Relaxed surfaces of Mn5Al (Cmmm)

Miller indices refer to the conventional cell with roughly a = 3.9 Å, b = 9.0 Å, c = 3.9 Å. A slab's termination, or an adsorbate's site, needn't be the most stable one. Unless it was free, the lattice is the bulk crystal's, which may come from another functional.

A (010) slab with H added as an adsorbate (4 Al, 1 H and 20 Mn atoms, net moment 19.8 μB), relaxed in RPBE with the first 16 atoms held:
25
Lattice="3.8011 3.8358 0 -3.8011 3.8358 0 0 0 22.9802" pbc="T T F"
Al 0 1.918 6.037
Mn -1.901 3.836 6.038
Mn 1.901 3.836 6.038
Al 0 5.754 6.037
Mn 0 0 7.765
Mn -1.901 1.918 7.815
Mn 1.901 1.918 7.815
Mn 0 3.836 7.765
Mn 0 1.918 9.329
Mn 0 5.754 9.329
Mn -1.901 3.836 9.373
Mn 1.901 3.836 9.373
Al -1.901 1.918 11.107
Al 1.901 1.918 11.107
Mn 0 0 11.169
Mn 0 3.836 11.169
Mn 0.024 1.895 12.904
Mn 1.909 3.826 12.866
Mn -1.923 3.855 12.898
Mn -0.013 5.76 12.872
Mn -1.896 1.924 14.381
Mn 0.001 3.834 14.503
Mn -1.879 5.773 14.498
Mn 3.758 3.793 14.586
H 2.803 2.829 15.751

A (010) slab with H added as an adsorbate (4 Al, 1 H and 20 Mn atoms, net moment 18.3 μB), relaxed in RPBE with the first 16 atoms held:
25
Lattice="3.8011 3.8358 0 -3.8011 3.8358 0 0 0 22.9802" pbc="T T F"
Al 0 1.918 6.037
Mn -1.901 3.836 6.038
Mn 1.901 3.836 6.038
Al 0 5.754 6.037
Mn 0 0 7.765
Mn -1.901 1.918 7.815
Mn 1.901 1.918 7.815
Mn 0 3.836 7.765
Mn 0 1.918 9.329
Mn 0 5.754 9.329
Mn -1.901 3.836 9.373
Mn 1.901 3.836 9.373
Al -1.901 1.918 11.107
Al 1.901 1.918 11.107
Mn 0 0 11.169
Mn 0 3.836 11.169
Mn -1.901 3.836 12.843
Mn 0 1.918 12.901
Mn 1.901 3.836 12.927
Mn 0 5.754 12.901
Mn -1.901 1.972 14.549
Mn -1.901 5.699 14.549
Mn -3.79 3.836 14.596
Mn -0.011 3.836 14.596
H -1.901 3.836 15.339

A (010) slab with NH added as an adsorbate (4 Al, 1 H, 20 Mn and 1 N atoms, net moment 17.5 μB), relaxed in RPBE with the first 16 atoms held:
26
Lattice="3.8011 3.8358 0 -3.8011 3.8358 0 0 0 22.9802" pbc="T T F"
Al 0 1.918 6.037
Mn -1.901 3.836 6.038
Mn 1.901 3.836 6.038
Al 0 5.754 6.037
Mn 0 0 7.765
Mn -1.901 1.918 7.815
Mn 1.901 1.918 7.815
Mn 0 3.836 7.765
Mn 0 1.918 9.329
Mn 0 5.754 9.329
Mn -1.901 3.836 9.373
Mn 1.901 3.836 9.373
Al -1.901 1.918 11.107
Al 1.901 1.918 11.107
Mn 0 0 11.169
Mn 0 3.836 11.169
Mn 1.9 3.837 12.749
Mn 0 1.918 12.942
Mn -1.901 3.835 12.915
Mn 0 5.754 12.942
Mn 1.901 2.023 14.527
Mn 1.901 5.648 14.527
Mn 0.061 3.835 14.567
Mn 3.741 3.835 14.567
N 1.903 3.834 15.541
H 1.902 3.835 16.573

A (010) slab (4 Al and 20 Mn atoms, net moment 20.2 μB), relaxed in RPBE with the first 16 atoms held:
24
Lattice="3.8011 3.8358 0 -3.8011 3.8358 0 0 0 22.9802" pbc="T T F"
Al 0 1.918 6.037
Mn -1.901 3.836 6.038
Mn 1.901 3.836 6.038
Al 0 5.754 6.037
Mn 0 0 7.765
Mn -1.901 1.918 7.815
Mn 1.901 1.918 7.815
Mn 0 3.836 7.765
Mn 0 1.918 9.329
Mn 0 5.754 9.329
Mn -1.901 3.836 9.373
Mn 1.901 3.836 9.373
Al -1.901 1.918 11.107
Al 1.901 1.918 11.107
Mn 0 0 11.169
Mn 0 3.836 11.169
Mn 0 1.918 12.889
Mn -1.9 3.836 12.886
Mn 1.9 3.836 12.886
Mn 0 5.754 12.889
Mn -1.9 1.918 14.424
Mn -1.9 5.753 14.424
Mn 0 0 14.532
Mn 0 3.836 14.533
